Relaxed structures from a DFT study of these cases:
- an O vacancy with added F near the interface of amorphous SiO2 on amorphous InGaZnO4 (model 2)
- an O vacancy near the interface of amorphous SiO2 on amorphous InGaZnO4 (model 2)

They can include metastable forms and reference structures, such as a clean host or a free molecule. Learned potentials proposed many of the starting structures, and made any amorphous part.

A periodic cell (FGa20In20O149Si35Zn20, charge +1), relaxed in r2SCAN:
245
Lattice="11 0 0 0 11 0 0 0 26.7144" pbc="T T T"
O 7.004 1.438 0.103
In 8.456 5.774 0.122
In 0.011 9.008 0.067
O 3.524 9.03 0.095
Zn 9.055 1.139 0.234
O 7.301 3.939 0.532
Zn 10.747 3.496 0.636
O 6.785 6.912 0.765
O 6.769 9.475 0.911
Zn 5.924 0.199 1.012
O 9.758 10.513 0.981
Ga 2.571 10.486 1.133
Zn 2.663 7.535 1.212
O 9.721 7.759 1.256
O 3.975 6.241 1.684
O 4.248 0.012 1.802
O 9.542 2.375 1.778
Zn 2.362 2.52 1.792
O 1.457 9.136 1.805
O 1.026 4.046 2.039
O 9.108 5.294 2.116
O 1.633 0.811 2.18
In 8.484 9.202 2.252
Zn 10.704 6.551 2.376
Zn 10.568 0.702 2.461
In 7.906 3.413 2.592
In 5.736 6.652 2.59
O 1.492 6.816 2.933
O 3.57 3.332 2.967
In 2.85 5.239 3.191
O 6.598 1.967 3.331
O 7.48 7.625 3.463
Ga 4.564 10.246 3.485
O 8.939 10.795 3.524
O 6.753 5.051 3.643
Ga 1.626 8.569 3.645
O 3.525 8.745 3.717
In 0.064 3.603 3.825
O 6.365 10.167 3.765
Ga 8.492 5.961 3.85
Zn 4.827 2.379 4.039
Zn 1.905 0.807 4.291
O 0.151 1.624 4.254
Ga 7.362 0.645 4.415
O 9.137 4.051 4.412
O 4.436 6.252 4.419
O 10.068 6.723 4.428
O 3.853 0.619 4.495
O 0.898 9.995 4.616
O 1.54 4.637 5.083
Zn 6.877 8.663 5.123
Zn 10.067 0.078 5.156
Ga 5.722 5.137 5.331
Ga 3.707 7.708 5.462
O 1.777 7.766 5.547
O 8.61 1.331 5.641
O 4.562 3.633 5.608
O 5.016 9.009 5.968
Ga 2.757 3.606 6.134
In 0.234 6.332 6.132
O 6.632 6.732 6.133
O 8.3 9.565 6.095
O 6.148 0.97 6.238
O 2.342 1.79 6.285
In 9.002 3.236 6.414
O 7.023 4.225 6.417
In 4.283 0.072 6.522
Ga 1.069 9.472 6.465
O 10.968 10.966 6.934
O 3.951 6.673 7.044
O 9.527 5.31 7.128
Zn 7.821 0.387 7.282
Zn 6.104 2.694 7.27
Ga 7.709 5.792 7.337
O 2.67 9.876 7.26
Ga 0.866 1.484 7.416
O 10.855 3.016 7.413
Zn 5.544 7.748 7.497
O 10.847 8.318 7.454
Ga 9.028 8.837 7.578
O 2.768 4.11 7.891
O 8.004 2.274 8.124
O 1.036 6.103 8.2
Ga 2.933 5.941 8.361
O 8.177 7.406 8.371
O 4.375 0.622 8.596
Zn 10.946 4.516 8.649
O 8.344 10.131 8.778
Zn 3.291 2.519 8.89
O 5.346 3.069 9.006
O 1.619 1.449 9.104
O 7.137 5.256 9.084
O 5.384 8.743 9.057
Ga 0.624 7.821 9.244
In 3.502 9.715 9.175
O 2.533 7.768 9.577
Ga 8.554 2.722 9.798
O 4.084 5.742 9.834
Ga 8.668 6.184 9.833
Ga 5.587 4.654 9.917
O 0.474 9.585 10.048
Zn 9.817 10.587 9.991
O 9.454 4.399 10.142
O 9.9 1.521 10.191
O 10.292 7.073 10.264
In 7.016 8.962 10.276
In 5.214 1.335 10.433
Ga 0.635 2.02 10.524
O 3.646 2.657 10.884
O 1.004 3.83 10.856
O 7.294 2.177 11.073
Ga 3.63 7.095 11.138
O 3.458 10.618 11.059
O 7.835 7.138 11.197
O 6.072 10.621 11.319
O 8.716 9.753 11.509
Ga 2.695 3.934 11.694
O 5.807 4.764 11.755
In 1.531 10.152 11.753
Zn 10.551 4.71 11.904
O 5.242 7.861 11.86
O 0.85 1.128 12.105
O 2.905 5.722 12.267
In 9.607 7.958 12.26
O 2.665 8.305 12.315
In 7.656 0.441 12.364
Zn 6.793 3.384 12.64
In 4.387 9.662 12.72
In 6.619 6.429 12.773
O 10.731 6.315 12.891
Zn 1.391 7.122 13.189
O 0.245 9.076 13.338
O 6.156 1.781 13.44
O 2.499 3.479 13.482
O 7.974 4.732 13.477
O 10.241 3.444 13.572
O 2.353 10.562 13.808
O 8.899 0.747 13.878
In 0.88 2.122 13.899
O 8.108 7.599 13.858
O 5.482 10.448 14.246
In 3.357 5.165 14.293
O 5.194 6.283 14.434
Si 9.052 4.067 14.508
Si 1.062 9.917 14.497
Si 5.55 0.984 14.724
O 0.078 0.114 15.024
O 4.116 1.636 15.136
Si 9.44 0.026 15.178
O 2.126 6.589 15.224
O 8.159 3.03 15.389
Si 8.139 8.124 15.385
O 8.899 9.534 15.393
O 9.71 4.99 15.683
Si 5.25 7.274 15.744
O 4.005 8.317 15.723
O 1.568 2.422 15.776
O 1.389 9.021 15.8
O 6.588 8.123 15.882
O 6.496 1.15 16.051
Si 3.116 2.426 16.096
Si 2.484 7.896 16.12
O 3.728 4.035 16.188
O 9.096 0.846 16.528
Si 7.865 1.891 16.488
O 8.914 7.268 16.514
Si 9.21 5.769 16.998
O 5.001 6.253 16.986
Si 4.471 4.808 17.457
O 3.218 1.864 17.613
O 7.903 5.135 17.719
O 2.466 7.832 17.765
O 7.81 2.507 17.99
O 5.646 3.875 17.981
O 1.001 0.339 18.238
O 10.343 5.798 18.157
Si 7.184 3.904 18.486
O 3.424 5.056 18.641
Si 2.044 1.564 18.661
O 1.347 2.913 19.194
Si 2.869 8.295 19.226
O 10.145 9.296 19.248
O 3.99 9.489 19.409
Si 0.304 10.42 19.385
Si 10.634 6.045 19.708
F 0.977 6.901 19.716
O 2.883 0.96 19.927
O 1.709 9.511 19.952
O 7.239 4.057 20.093
Si 3.592 5.538 20.185
O 3.337 7.148 20.227
Si 3.136 10.473 20.383
O 10.815 0.523 20.456
O 10.924 4.672 20.492
O 9.616 7.029 20.48
Si 1.232 3.705 20.612
Si 9.428 8.626 20.627
O 5.069 5.34 20.757
O 7.857 8.886 20.933
O 2.491 4.668 20.966
Si 6.355 4.565 21.368
O 8.282 0.33 21.549
Si 9.889 0.16 21.758
O 1.171 2.607 21.778
O 10.173 9.515 21.811
O 3.371 10.461 21.939
Si 7.461 10.003 22.081
O 5.785 3.308 22.218
O 5.862 10.065 22.166
O 7.215 5.544 22.296
O 10.341 1.134 22.939
Si 4.592 10.626 23.008
Si 0.616 2.111 23.201
O 4.953 1.134 23.403
O 9.553 5.009 23.381
O 8.768 7.426 23.354
Si 8.203 5.907 23.54
Si 5.316 2.689 23.624
O 8.019 9.822 23.596
O 1.609 1.238 24.13
O 0.354 3.398 24.096
O 3.948 3.364 24.214
O 0.936 5.911 24.258
O 4.078 9.841 24.295
Si 8.915 8.686 24.368
Si 10.734 4.829 24.452
O 6.494 2.894 24.727
O 3.174 7.348 24.745
O 10.379 9.113 24.816
O 7.555 5.692 24.971
Si 4.026 8.604 25.345
Si 2.037 6.352 25.366
O 5.583 8.19 25.466
Si 1.291 1.269 25.736
Si 3.498 3.54 25.763
O 8.151 8.306 25.76
O 2.775 4.971 25.924
O 10.227 4.832 26.012
O 10.845 1.823 26.197
O 2.428 2.386 26.34
O 1.579 10.792 26.297
Si 6.418 2.922 26.36
O 1.292 7.129 26.569
Si 6.75 8.244 26.552
O 4.819 3.203 26.674

A periodic cell (FGa20In20O149Si35Zn20, net moment 1 μB), relaxed in r2SCAN:
245
Lattice="11 0 0 0 11 0 0 0 26.7144" pbc="T T T"
In 0.001 9.003 0.029
In 8.458 5.793 0.128
O 3.503 9.009 0.11
Zn 9.042 1.13 0.239
O 7.01 1.44 0.19
Zn 10.755 3.473 0.614
O 7.25 3.967 0.573
O 6.739 6.908 0.729
O 6.819 9.483 0.884
O 9.767 10.507 0.973
Zn 5.931 0.177 1.06
Ga 2.546 10.485 1.089
Zn 2.652 7.528 1.229
O 9.721 7.75 1.223
O 3.978 6.233 1.683
O 4.229 0.001 1.782
O 9.546 2.383 1.764
Zn 2.362 2.52 1.774
O 1.436 9.142 1.79
O 1.038 4.041 2.004
O 1.631 0.815 2.132
O 9.115 5.308 2.11
In 8.509 9.212 2.252
Zn 10.577 0.714 2.445
Zn 10.715 6.565 2.365
In 7.925 3.43 2.604
In 5.739 6.662 2.586
O 1.502 6.824 2.931
O 3.568 3.323 2.961
In 2.866 5.241 3.194
O 6.616 1.987 3.335
O 7.492 7.643 3.44
Ga 4.566 10.248 3.47
O 8.953 10.818 3.516
Ga 1.638 8.583 3.637
O 6.77 5.076 3.651
O 3.539 8.742 3.699
O 6.376 10.192 3.734
In 0.089 3.627 3.814
Ga 8.51 5.987 3.849
Zn 4.845 2.393 4.029
O 0.176 1.641 4.221
Zn 1.931 0.829 4.272
Ga 7.378 0.666 4.42
O 9.162 4.087 4.411
O 4.45 6.264 4.433
O 10.082 6.763 4.421
O 3.877 0.627 4.483
O 0.927 10.018 4.606
Zn 10.09 0.108 5.14
O 1.574 4.665 5.061
Zn 6.9 8.685 5.105
Ga 5.754 5.165 5.338
Ga 3.728 7.721 5.467
O 1.808 7.791 5.545
O 8.645 1.381 5.629
O 4.604 3.647 5.598
O 5.037 9.033 5.948
Ga 2.792 3.628 6.1
In 0.258 6.363 6.132
O 6.658 6.784 6.137
O 8.333 9.594 6.059
O 6.187 0.994 6.225
O 2.36 1.819 6.231
In 9.037 3.296 6.419
O 7.05 4.278 6.438
In 4.323 0.087 6.512
Ga 1.107 9.509 6.458
O 10.997 0.005 6.917
O 3.991 6.71 7.08
O 9.548 5.376 7.16
Zn 7.873 0.452 7.269
Zn 6.141 2.725 7.271
O 2.706 9.905 7.264
Ga 0.892 1.536 7.373
O 10.908 3.089 7.393
Ga 7.728 5.856 7.351
Zn 5.566 7.816 7.506
O 10.893 8.355 7.451
Ga 9.082 8.886 7.541
O 2.828 4.12 7.861
O 8.039 2.337 8.119
O 1.097 6.156 8.221
Ga 2.978 5.93 8.369
O 8.201 7.498 8.395
O 4.433 0.667 8.589
Zn 0.011 4.561 8.686
O 8.435 10.209 8.734
Zn 3.376 2.522 8.835
O 1.688 1.477 9.035
O 5.444 3.093 9.042
O 7.138 5.365 9.102
O 5.413 8.817 9.069
In 3.509 9.796 9.198
Ga 0.681 7.874 9.253
O 2.6 7.825 9.634
Ga 8.61 2.773 9.791
Ga 8.709 6.246 9.845
Ga 5.629 4.69 9.938
O 4.022 5.662 9.927
Zn 9.951 10.658 9.92
O 0.602 9.648 10.03
O 9.992 1.596 10.066
O 9.47 4.465 10.164
In 7.138 9.039 10.172
O 10.33 7.149 10.269
Ga 0.719 2.116 10.429
In 5.241 1.366 10.476
O 1.058 3.949 10.736
O 3.647 2.697 10.828
O 7.421 2.204 11.125
O 3.526 10.723 11.101
Ga 3.608 7.189 11.162
O 7.869 7.207 11.214
O 6.168 10.636 11.326
O 8.836 9.837 11.437
Ga 2.788 4.114 11.529
O 5.889 4.78 11.789
In 1.579 10.246 11.808
Zn 10.631 4.758 11.908
O 5.246 7.845 11.854
O 0.838 1.202 11.988
O 2.848 5.866 12.272
In 9.63 8.026 12.258
In 7.785 0.47 12.36
O 2.711 8.483 12.429
In 4.574 9.699 12.643
Zn 6.889 3.408 12.68
In 6.628 6.471 12.773
O 10.739 6.375 12.91
Zn 1.405 7.216 13.208
O 2.66 3.543 13.306
O 0.21 9.176 13.327
O 6.211 1.789 13.424
O 10.407 3.388 13.506
O 8.067 4.634 13.678
In 1.191 2.092 13.806
O 8.071 7.627 13.871
O 2.004 10.977 13.964
O 8.299 10.964 14.218
In 3.368 5.189 14.27
O 5.321 10.527 14.332
Si 9.241 3.889 14.522
O 5.191 6.333 14.468
Si 0.852 10.042 14.574
Si 5.516 1.071 14.709
O 4.07 1.754 15.033
O 2.074 6.602 15.135
O 10.751 0.053 15.205
O 8.555 2.665 15.348
Si 8.037 7.943 15.447
Si 9.2 10.648 15.471
O 1.66 2.786 15.672
Si 5.153 7.38 15.738
O 3.9 8.393 15.654
O 9.931 4.722 15.799
O 1.328 9.047 15.752
O 9.104 9.072 15.845
O 6.499 8.23 15.878
O 6.36 1.419 16.089
Si 3.173 2.556 16.079
Si 2.4 7.902 16.064
O 3.989 4.066 16.211
O 8.424 6.709 16.441
Si 7.867 1.798 16.521
O 8.73 0.466 16.786
Si 9.527 5.71 16.957
O 4.832 6.435 17.028
Si 4.78 4.879 17.412
O 3.157 1.859 17.527
O 6.327 4.463 17.613
O 2.361 7.659 17.661
O 10.698 6.295 17.935
O 7.975 2.579 17.959
O 0.783 0.606 18.296
O 8.798 5.066 18.458
Si 2.013 1.659 18.636
Si 7.492 3.952 18.595
O 3.974 4.588 18.763
O 1.33 3.062 19.087
Si 2.602 7.962 19.211
O 9.957 9.566 19.182
Si 10.094 5.95 19.421
Si 10.91 10.882 19.475
O 3.156 9.43 19.554
O 2.902 1.071 19.856
O 3.6 6.917 19.886
F 1.194 7.707 19.915
O 7.137 3.943 20.14
O 9.948 0.962 20.229
Si 3.734 5.348 20.18
O 9.542 7.203 20.245
O 10.838 4.84 20.285
Si 1.12 3.818 20.498
Si 9.278 8.822 20.498
Si 2.627 10.632 20.523
O 1.031 10.438 20.573
O 2.4 4.74 20.841
O 7.692 8.917 20.875
O 5.016 5.199 21.11
Si 6.366 4.427 21.503
O 7.802 0.41 21.729
Si 9.425 0.424 21.681
O 0.94 2.724 21.665
O 9.848 9.8 21.717
O 3.244 10.671 21.98
Si 7.237 9.915 22.123
O 5.641 9.812 22.226
O 5.929 3.105 22.298
O 7.307 5.438 22.293
O 10.059 1.349 22.834
Si 4.453 10.566 23.028
Si 0.45 2.151 23.108
O 8.807 7.38 23.321
O 9.617 4.974 23.361
O 5.04 0.981 23.534
Si 8.263 5.86 23.542
O 7.858 9.698 23.608
Si 5.38 2.542 23.698
O 1.385 1.154 23.989
O 0.424 3.406 24.097
O 3.995 3.266 24.191
O 0.964 5.916 24.259
Si 8.875 8.65 24.339
O 3.86 9.785 24.288
Si 10.777 4.824 24.461
O 6.527 2.839 24.804
O 3.239 7.258 24.799
O 10.319 9.144 24.784
O 7.599 5.636 24.958
Si 2.063 6.301 25.388
O 5.589 8.301 25.44
Si 3.998 8.587 25.358
Si 1.212 1.22 25.628
Si 3.483 3.453 25.722
O 8.154 8.211 25.741
O 2.765 4.885 25.9
O 10.24 4.828 26.006
O 10.796 1.803 26.15
O 2.396 2.296 26.214
O 1.534 10.759 26.233
Si 6.4 2.904 26.429
Si 6.75 8.251 26.535
O 1.303 7.092 26.572
O 4.779 3.133 26.683

A periodic cell (FGa20In20O149Si35Zn20, charge +1), relaxed in HSE06:
245
Lattice="11 0 0 0 11 0 0 0 26.7144" pbc="T T T"
O 6.945 1.41 0.113
In 8.344 5.707 0.065
In -0.001 9.049 0.084
O 3.527 9.079 0.124
Zn 9.004 1.149 0.212
O 7.224 3.906 0.517
Zn 10.694 3.521 0.629
O 6.716 6.885 0.728
O 6.818 9.456 0.913
Zn 5.881 0.122 0.963
O 9.748 10.557 0.982
Ga 2.542 10.547 1.115
Zn 2.681 7.589 1.237
O 9.772 7.854 1.334
O 9.484 2.396 1.744
O 3.982 6.282 1.714
O 4.228 0.034 1.807
Zn 2.322 2.593 1.752
O 1.464 9.19 1.812
O 0.967 4.087 2.034
O 9.049 5.332 2.06
O 1.627 0.875 2.154
Zn 10.72 6.548 2.342
In 8.514 9.239 2.271
Zn 10.549 0.762 2.436
In 7.894 3.436 2.594
In 5.745 6.671 2.598
O 1.505 6.85 2.941
O 3.513 3.372 2.975
In 2.868 5.292 3.213
O 6.596 2.027 3.378
O 7.474 7.651 3.453
Ga 4.553 10.284 3.489
O 8.927 10.825 3.534
O 6.759 5.084 3.646
Ga 1.635 8.605 3.642
O 3.529 8.78 3.736
In 0.087 3.643 3.85
Ga 8.496 5.989 3.81
O 6.35 10.207 3.777
Zn 4.8 2.422 4.024
O 0.151 1.663 4.227
Zn 1.904 0.839 4.272
Ga 7.356 0.679 4.417
O 9.148 4.064 4.378
O 4.449 6.288 4.427
O 10.081 6.703 4.405
O 3.852 0.647 4.512
O 0.914 10.025 4.619
Zn 10.083 0.12 5.145
O 1.548 4.673 5.093
Zn 6.879 8.696 5.12
Ga 5.737 5.164 5.334
Ga 3.714 7.739 5.467
O 1.784 7.801 5.548
O 8.611 1.352 5.641
O 4.563 3.683 5.592
O 5.027 9.029 5.984
Ga 2.772 3.647 6.144
In 0.25 6.37 6.11
O 6.638 6.737 6.145
O 8.303 9.577 6.112
O 6.159 0.98 6.26
O 2.344 1.841 6.281
In 9.004 3.252 6.387
O 7.043 4.237 6.415
In 4.304 0.084 6.525
Ga 1.091 9.507 6.466
O 10.993 10.997 6.921
O 3.949 6.706 7.045
O 9.545 5.327 7.091
Zn 7.848 0.392 7.279
Zn 6.153 2.702 7.281
Ga 7.732 5.803 7.33
O 2.692 9.904 7.272
Ga 0.878 1.518 7.408
O 10.851 3.033 7.38
O 10.868 8.346 7.449
Zn 5.549 7.757 7.502
Ga 9.048 8.845 7.579
O 2.811 4.137 7.903
O 8.047 2.281 8.134
O 1.047 6.114 8.173
Ga 2.952 5.969 8.37
O 8.214 7.405 8.357
O 4.403 0.626 8.602
Zn 10.912 4.551 8.585
O 8.369 10.126 8.79
Zn 3.318 2.525 8.885
O 5.403 3.079 9.019
O 1.63 1.485 9.09
O 7.173 5.274 9.078
O 5.415 8.741 9.078
Ga 0.644 7.826 9.229
In 3.541 9.711 9.171
O 2.554 7.752 9.557
Ga 8.6 2.708 9.809
O 4.145 5.761 9.825
Ga 8.691 6.2 9.826
Ga 5.639 4.666 9.925
Zn 9.831 10.583 10.016
O 9.485 4.401 10.132
O 0.489 9.576 10.053
O 9.944 1.516 10.211
O 10.31 7.085 10.248
In 7.045 8.989 10.278
In 5.284 1.357 10.404
Ga 0.677 1.994 10.546
O 3.703 2.638 10.864
O 1.041 3.782 10.934
O 7.353 2.17 11.104
Ga 3.672 7.081 11.137
O 3.469 10.562 11.059
O 7.858 7.157 11.187
O 6.096 10.649 11.303
O 8.72 9.751 11.527
Ga 2.745 3.891 11.693
In 1.557 10.102 11.748
O 5.91 4.762 11.761
Zn 10.569 4.684 11.908
O 5.263 7.856 11.899
O 0.914 1.089 12.121
In 9.637 7.959 12.245
O 2.974 5.673 12.255
O 2.68 8.257 12.288
In 7.649 0.424 12.41
Zn 6.9 3.393 12.678
In 4.393 9.65 12.728
In 6.666 6.437 12.766
O 10.736 6.309 12.857
Zn 1.435 7.031 13.141
O 0.282 9.057 13.312
O 6.205 1.813 13.495
O 2.641 3.407 13.475
O 10.335 3.438 13.625
O 8.062 4.712 13.581
O 8.138 7.58 13.85
O 2.424 10.473 13.811
O 8.927 0.656 13.904
In 0.97 2.112 13.887
O 5.552 10.457 14.198
In 3.483 5.093 14.255
O 5.279 6.231 14.445
Si 1.117 9.85 14.484
Si 9.17 4.059 14.586
Si 5.616 0.968 14.751
O 0.153 0.054 15.021
O 2.175 6.493 15.084
O 4.176 1.548 15.237
Si 9.518 10.941 15.181
Si 8.156 8.087 15.377
O 9.01 9.437 15.408
O 8.321 3.001 15.479
O 1.647 2.454 15.742
Si 5.302 7.242 15.735
O 4.024 8.237 15.684
O 9.871 4.978 15.764
O 6.597 8.156 15.842
O 1.425 8.908 15.767
Si 2.509 7.763 16.021
O 6.594 1.114 16.052
Si 3.177 2.418 16.124
O 3.883 3.995 16.168
O 9.177 0.74 16.537
Si 7.978 1.812 16.506
O 8.814 7.172 16.527
O 5.088 6.236 16.994
Si 9.386 5.787 17.064
Si 4.667 4.742 17.425
O 2.492 7.48 17.632
O 3.186 1.958 17.667
O 5.944 3.909 17.854
O 7.942 2.368 18.027
O 8.314 5.002 17.977
O 10.565 6.18 18.154
O 0.762 0.773 18.393
Si 7.407 3.787 18.534
O 3.659 4.833 18.666
Si 2.027 1.765 18.757
Si 2.711 7.937 19.125
O 9.877 9.761 19.248
O 1.405 3.175 19.258
O 3.045 9.447 19.432
Si 10.872 0.037 19.541
Si 10.758 6.461 19.706
F 1.113 7.573 19.703
O 2.885 1.074 19.954
O 7.352 3.839 20.14
O 3.511 6.985 20.088
Si 3.823 5.395 20.172
O 9.977 1.125 20.349
O 0.251 5.185 20.513
O 9.776 7.452 20.468
Si 2.581 10.606 20.517
Si 9.307 9.019 20.614
O 0.994 10.414 20.554
Si 1.317 3.935 20.676
O 5.299 5.307 20.717
O 7.728 9.035 20.97
O 2.723 4.64 21.063
Si 6.506 4.462 21.374
Si 9.413 0.601 21.787
O 0.973 2.842 21.789
O 9.861 9.994 21.824
O 7.796 0.529 21.852
O 3.222 10.445 21.948
O 5.832 3.294 22.247
O 7.391 5.482 22.214
Si 7.266 10.015 22.223
O 5.677 9.881 22.294
O 10.029 1.534 22.937
Si 4.426 10.609 23.002
Si 0.451 2.272 23.208
O 4.87 1.119 23.315
O 9.647 5.028 23.385
O 8.806 7.424 23.352
Si 8.274 5.894 23.506
Si 5.285 2.643 23.604
O 7.879 9.752 23.7
O 1.37 1.225 24.036
O 3.929 3.357 24.172
O 0.472 3.508 24.215
O 0.953 6.022 24.284
Si 8.881 8.667 24.395
O 3.923 9.919 24.351
Si 10.784 4.922 24.506
O 6.439 2.809 24.732
O 3.226 7.372 24.783
O 7.548 5.625 24.884
O 10.318 9.155 24.852
Si 2.074 6.399 25.391
Si 4.014 8.671 25.369
O 5.593 8.33 25.46
Si 1.201 1.289 25.669
Si 3.454 3.536 25.708
O 8.162 8.172 25.781
O 2.781 4.987 25.897
O 10.215 4.923 26.037
O 10.777 1.853 26.175
O 2.361 2.399 26.245
O 1.542 10.837 26.269
Si 6.347 2.873 26.358
O 4.749 3.171 26.647
O 1.326 7.17 26.59
Si 6.75 8.237 26.552

A periodic cell (FGa20In20O149Si35Zn20, net moment 1 μB), relaxed in HSE06:
245
Lattice="11 0 0 0 11 0 0 0 26.7144" pbc="T T T"
O 6.946 1.414 0.129
In 8.345 5.694 0.065
In 10.992 9.044 0.078
O 3.523 9.068 0.116
Zn 9.011 1.153 0.21
O 7.225 3.905 0.545
Zn 10.706 3.516 0.629
O 6.737 6.882 0.749
Zn 5.87 0.112 0.939
O 6.802 9.445 0.914
O 9.743 10.558 0.985
Ga 2.544 10.535 1.115
Zn 2.677 7.578 1.223
O 9.773 7.862 1.347
Zn 2.333 2.583 1.744
O 3.981 6.278 1.717
O 4.229 0.026 1.807
O 9.492 2.396 1.752
O 1.464 9.181 1.813
O 0.978 4.081 2.039
O 9.057 5.334 2.069
O 1.633 0.866 2.163
Zn 10.719 6.55 2.343
In 8.503 9.243 2.269
Zn 10.555 0.757 2.435
In 7.9 3.433 2.605
In 5.744 6.669 2.601
O 1.503 6.844 2.944
O 3.512 3.362 2.984
In 2.864 5.284 3.21
O 6.6 2.031 3.399
O 7.471 7.652 3.459
Ga 4.556 10.281 3.49
O 8.925 10.825 3.538
O 6.76 5.084 3.649
Ga 1.637 8.6 3.641
O 3.531 8.776 3.738
In 0.087 3.637 3.848
Ga 8.497 5.993 3.811
O 6.352 10.205 3.782
Zn 4.8 2.416 4.034
O 0.151 1.657 4.23
Zn 1.906 0.835 4.274
Ga 7.357 0.676 4.428
O 9.151 4.061 4.385
O 4.445 6.281 4.429
O 10.078 6.706 4.415
O 3.854 0.64 4.519
O 0.917 10.019 4.621
Zn 10.083 0.116 5.148
O 1.545 4.669 5.094
Zn 6.881 8.694 5.125
Ga 5.737 5.159 5.333
Ga 3.713 7.734 5.471
O 4.561 3.68 5.599
O 1.783 7.796 5.55
O 8.613 1.348 5.653
O 5.026 9.025 5.984
Ga 2.768 3.647 6.149
In 0.246 6.366 6.119
O 6.633 6.733 6.142
O 8.305 9.577 6.114
O 6.159 0.976 6.266
O 2.341 1.841 6.282
In 9.008 3.249 6.396
O 7.044 4.232 6.409
In 4.305 0.077 6.535
Ga 1.093 9.503 6.47
O 10.997 10.997 6.92
O 9.544 5.32 7.092
O 3.944 6.707 7.052
Zn 7.847 0.394 7.294
Zn 6.15 2.703 7.283
Ga 7.733 5.801 7.323
O 2.692 9.898 7.279
Ga 0.878 1.517 7.414
O 10.854 3.034 7.387
Zn 5.55 7.752 7.504
O 10.867 8.348 7.451
Ga 9.045 8.847 7.587
O 2.803 4.143 7.904
O 8.038 2.286 8.139
O 1.04 6.115 8.178
O 8.214 7.399 8.343
Ga 2.942 5.977 8.38
O 4.397 0.626 8.609
Zn 10.916 4.545 8.609
O 8.362 10.125 8.794
Zn 3.311 2.535 8.894
O 5.386 3.084 9.011
O 1.631 1.487 9.094
O 7.16 5.276 9.064
O 5.415 8.751 9.067
Ga 0.635 7.833 9.238
In 3.54 9.71 9.186
O 2.541 7.757 9.568
Ga 8.587 2.709 9.82
O 4.132 5.77 9.832
Ga 8.679 6.199 9.823
Ga 5.626 4.672 9.915
Zn 9.806 10.59 10.043
O 9.472 4.404 10.135
O 0.467 9.58 10.061
O 9.942 1.523 10.192
O 10.296 7.087 10.242
In 7.019 8.99 10.303
In 5.273 1.366 10.414
Ga 0.671 2.003 10.546
O 3.694 2.652 10.872
O 1.034 3.797 10.914
O 7.338 2.163 11.105
O 3.458 10.555 11.071
Ga 3.656 7.077 11.165
O 7.845 7.159 11.176
O 6.076 10.655 11.299
O 8.697 9.754 11.539
Ga 2.731 3.9 11.71
O 5.914 4.763 11.736
In 1.541 10.111 11.752
Zn 10.568 4.685 11.926
O 5.255 7.87 11.893
O 0.9 1.1 12.118
In 9.633 7.961 12.245
O 2.972 5.673 12.278
O 2.665 8.257 12.308
In 7.598 0.413 12.448
Zn 6.889 3.399 12.674
O 10.751 6.322 12.848
In 6.663 6.431 12.76
In 4.354 9.637 12.77
Zn 1.427 7.061 13.231
O 0.273 9.069 13.309
O 6.165 1.84 13.497
O 2.594 3.418 13.483
O 8.064 4.722 13.539
O 10.323 3.446 13.62
O 8.148 7.582 13.827
O 2.406 10.498 13.801
O 8.93 0.697 13.88
In 0.947 2.107 13.903
O 5.569 10.482 14.176
In 3.435 5.096 14.302
O 5.277 6.194 14.401
Si 1.105 9.864 14.487
Si 9.147 4.069 14.575
Si 5.593 0.988 14.759
O 0.131 0.067 15.009
O 2.167 6.515 15.155
Si 9.494 10.975 15.169
O 4.148 1.538 15.25
O 8.273 3.006 15.436
Si 8.165 8.092 15.359
O 8.957 9.481 15.365
O 4.043 8.24 15.539
Si 5.298 7.224 15.681
O 1.432 8.924 15.748
O 1.626 2.418 15.759
O 9.825 4.979 15.753
O 6.603 8.121 15.806
O 6.575 1.129 16.053
Si 2.549 7.816 16.07
Si 3.15 2.398 16.159
O 3.825 3.985 16.177
O 9.157 0.779 16.521
Si 7.952 1.846 16.504
O 8.873 7.213 16.493
O 5.066 6.206 16.92
Si 9.345 5.794 17.064
Si 4.591 4.755 17.439
O 3.187 1.957 17.701
O 2.663 7.722 17.673
O 5.83 3.879 17.896
O 8.139 5.064 17.857
O 7.909 2.429 18.01
O 10.489 6.067 18.171
O 0.813 0.728 18.361
Si 7.326 3.838 18.513
O 3.578 4.953 18.649
Si 2.015 1.769 18.792
Si 3.763 8.194 18.817
O 1.381 3.182 19.247
O 9.903 9.707 19.223
O 3.508 9.671 19.415
Si 10.992 10.903 19.504
Si 10.77 6.384 19.728
F 1.121 7.179 19.792
O 2.822 1.137 20.042
O 7.308 3.918 20.118
O 3.675 7.159 20.066
Si 3.723 5.554 20.157
O 10.17 1.026 20.36
O 9.703 7.374 20.431
O 1.152 10.187 20.393
O 10.974 4.994 20.529
Si 2.709 10.586 20.477
Si 9.342 8.944 20.583
Si 1.228 3.964 20.655
O 5.158 5.226 20.764
O 2.543 4.855 20.994
O 7.759 9.034 20.955
Si 6.433 4.472 21.369
O 7.912 0.512 21.813
Si 9.536 0.518 21.764
O 1.067 2.848 21.806
O 9.942 9.904 21.801
O 3.23 10.498 21.979
O 7.297 5.496 22.242
Si 7.312 10.028 22.186
O 5.865 3.249 22.253
O 5.718 9.942 22.268
O 10.125 1.456 22.928
Si 4.452 10.618 23.002
Si 0.51 2.258 23.189
O 4.897 1.111 23.403
O 9.58 4.994 23.408
O 8.789 7.403 23.367
Si 8.222 5.885 23.51
Si 5.307 2.643 23.62
O 7.901 9.756 23.68
O 1.438 1.245 24.059
O 3.95 3.37 24.185
O 0.438 3.485 24.214
O 0.913 6.003 24.292
O 3.968 9.889 24.343
Si 8.881 8.661 24.382
Si 10.746 4.895 24.495
O 6.456 2.835 24.756
O 3.197 7.361 24.783
O 7.509 5.64 24.906
O 10.321 9.139 24.851
Si 2.043 6.387 25.384
Si 4.01 8.647 25.36
O 5.58 8.27 25.476
Si 1.22 1.292 25.677
Si 3.462 3.543 25.713
O 8.161 8.192 25.783
O 2.764 4.983 25.9
O 10.199 4.901 26.042
O 10.795 1.845 26.195
O 2.375 2.401 26.272
O 1.546 10.835 26.277
Si 6.348 2.881 26.374
O 1.308 7.157 26.595
Si 6.751 8.222 26.552
O 4.752 3.183 26.665
